Relaxed surfaces of MoLiCsO4 (F-43m)

Miller indices refer to the conventional cell with roughly a = 8.4 Å. A slab's termination, or an adsorbate's site, needn't be the most stable one. Unless it was free, the lattice is the bulk crystal's, which may come from another functional.

A (110) slab (4 Cs, 4 Li, 4 Mo and 16 O atoms), relaxed in r2SCAN+rVV10 with the first 12 atoms held:
28
Lattice="5.917 0 0 0 8.3679 0 0 0 28.1324" pbc="T T F"
Cs 2.959 0 12.587
Mo 2.959 4.184 12.587
O 1.52 5.201 12.587
O 4.397 5.201 12.587
Li 0 6.276 12.587
O 2.959 3.167 14.025
O 0 7.351 14.107
Mo 0 0 15.545
O 1.438 1.017 15.545
O 4.479 1.017 15.545
Li 2.959 2.092 15.545
Cs 0 4.184 15.545
O 0 7.009 8.575
O 1.418 1.023 9.544
O 4.499 1.023 9.544
Li 2.959 1.89 9.748
Mo 0 8.337 9.699
Cs 0 4.215 9.847
O 2.959 3.212 11.1
O 0 7.627 11.324
O 2.959 3.443 16.809
O 0 7.396 17.033
Cs 2.959 0.031 18.285
Mo 2.959 4.153 18.434
Li 0 6.074 18.384
O 1.541 5.206 18.588
O 4.376 5.206 18.588
O 2.959 2.825 19.558

A (111) slab (6 Cs, 6 Li, 6 Mo and 24 O atoms), relaxed in r2SCAN+rVV10 with the first 16 atoms held:
42
Lattice="5.917 0 0 0 10.2485 0 0 0 30.8736" pbc="T T F"
Cs 2.959 1.708 13.021
Cs 0 6.832 13.021
Li 0 0 14.229
Li 2.959 5.124 14.229
O 0 1.755 14.85
O 1.438 4.247 14.85
O 4.479 4.247 14.85
O 2.959 6.879 14.85
O 1.52 9.371 14.85
O 4.397 9.371 14.85
Mo 0 3.416 15.437
Mo 2.959 8.54 15.437
O 0 3.416 17.199
O 2.959 8.54 17.199
Cs 0 0 17.852
Cs 2.959 5.124 17.852
Cs 0 3.125 8.762
Li 0 6.676 9.534
O 1.495 5.617 9.624
O 4.422 5.617 9.624
Li 2.959 1.401 9.697
O 1.391 0.6 9.769
O 4.526 0.6 9.769
O 2.959 3.209 9.963
O 0 8.319 10.242
Mo 2.959 4.949 10.359
Mo 0 10.056 10.525
O 2.959 5.166 12.088
O 0 0.114 12.24
O 0 5.663 18.739
Li 0 3.814 19.031
O 2.959 0.513 19.33
Li 2.959 8.849 19.291
O 1.523 3.001 19.733
O 4.394 3.001 19.733
O 1.413 7.962 19.71
O 4.504 7.962 19.71
Mo 0 6.944 19.985
Mo 2.959 2.063 20.195
O 0 6.176 21.556
O 2.959 1.904 21.93
Cs 0 3.378 22.388

A (100) slab (8 Cs, 8 Li, 8 Mo and 32 O atoms), relaxed in r2SCAN+rVV10 with the first 26 atoms held:
56
Lattice="8.3679 0 0 0 8.3679 0 0 0 33.1158" pbc="T T F"
O 3.167 1.017 13.449
O 1.017 3.167 13.449
O 7.351 5.201 13.449
O 5.201 7.351 13.449
Cs 0 0 14.466
Mo 4.184 0 14.466
Mo 0 4.184 14.466
Cs 4.184 4.184 14.466
O 5.201 1.017 15.483
O 7.351 3.167 15.483
O 1.017 5.201 15.483
O 3.167 7.351 15.483
Li 6.276 2.092 16.558
Li 2.092 6.276 16.558
O 7.351 1.017 17.633
O 5.201 3.167 17.633
O 3.167 5.201 17.633
O 1.017 7.351 17.633
Mo 0 0 18.65
Cs 4.184 0 18.65
Cs 0 4.184 18.65
Mo 4.184 4.184 18.65
O 1.017 1.017 19.667
O 3.167 3.167 19.667
O 5.201 5.201 19.667
O 7.351 7.351 19.667
Li 6.276 2.092 8.282
O 7.405 0.963 9
O 5.146 3.221 9
O 3.128 5.24 9.512
O 1.056 7.312 9.512
Mo 8.31 0.058 10.245
Mo 4.242 4.126 10.245
Cs 0.276 4.46 10.503
Cs 3.908 8.092 10.503
O 0.879 1.158 11.266
O 3.305 3.025 11.266
O 5.342 5.063 11.266
O 7.209 7.489 11.266
Li 2.092 2.092 12.339
Li 6.276 6.276 12.339
Li 2.092 2.092 20.777
Li 6.276 6.276 20.777
O 3.025 0.879 21.849
O 1.158 3.305 21.849
O 7.489 5.342 21.849
O 5.063 7.209 21.849
Cs 8.092 0.276 22.612
Cs 4.46 3.908 22.612
Mo 0.058 4.242 22.87
Mo 4.126 8.31 22.87
O 5.24 1.056 23.604
O 7.312 3.128 23.604
O 0.963 5.146 24.115
O 3.221 7.405 24.115
Li 2.092 6.276 24.834

A (210) slab (6 Cs, 6 Li, 6 Mo and 24 O atoms), relaxed in r2SCAN+rVV10 with the first 15 atoms held:
42
Lattice="8.3679 0 0 -4.184 9.3556 0 0 0 28.4649" pbc="T T F"
Li 2.092 8.42 12.361
O 1.017 2.326 12.79
O 3.167 6.978 12.842
Cs 0 5.613 13.297
Mo 4.184 5.613 13.297
O 3.167 4.249 13.752
O 1.017 8.901 13.803
Li 2.092 2.807 14.232
O 3.167 1.365 14.713
O 5.201 6.068 14.662
Cs 0 0 15.168
Mo 4.184 0 15.168
O -1.017 7.991 15.623
O 1.017 3.287 15.674
Li -2.092 6.549 16.104
O 1.602 7.092 8.821
O -0.673 8.871 9.069
Cs 4.565 7.885 9.383
Mo 0.139 7.453 9.699
O -1.053 6.113 9.768
O 0.95 1.447 10.086
Li -1.908 4.737 10.555
O -1.209 3.142 11.099
Cs 3.898 1.571 11.169
O 0.589 7.857 11.383
Mo -0.049 1.85 11.451
O 7.445 0.394 11.944
O 5.205 5.187 11.931
O 5.161 0.45 16.604
Cs 4.339 3.784 16.581
O -0.974 5.093 16.696
Mo 0.051 3.708 17.075
O -0.985 2.338 17.485
O 5.037 6.983 17.453
Li 6.527 0.733 17.836
O 1.12 4.158 18.431
Cs -0.166 7.509 18.572
O 2.959 8.575 18.686
Mo 4.252 7.382 18.985
Li 2.285 4.665 19.673
O 3.545 5.889 19.672
O -2.866 8.012 20.011
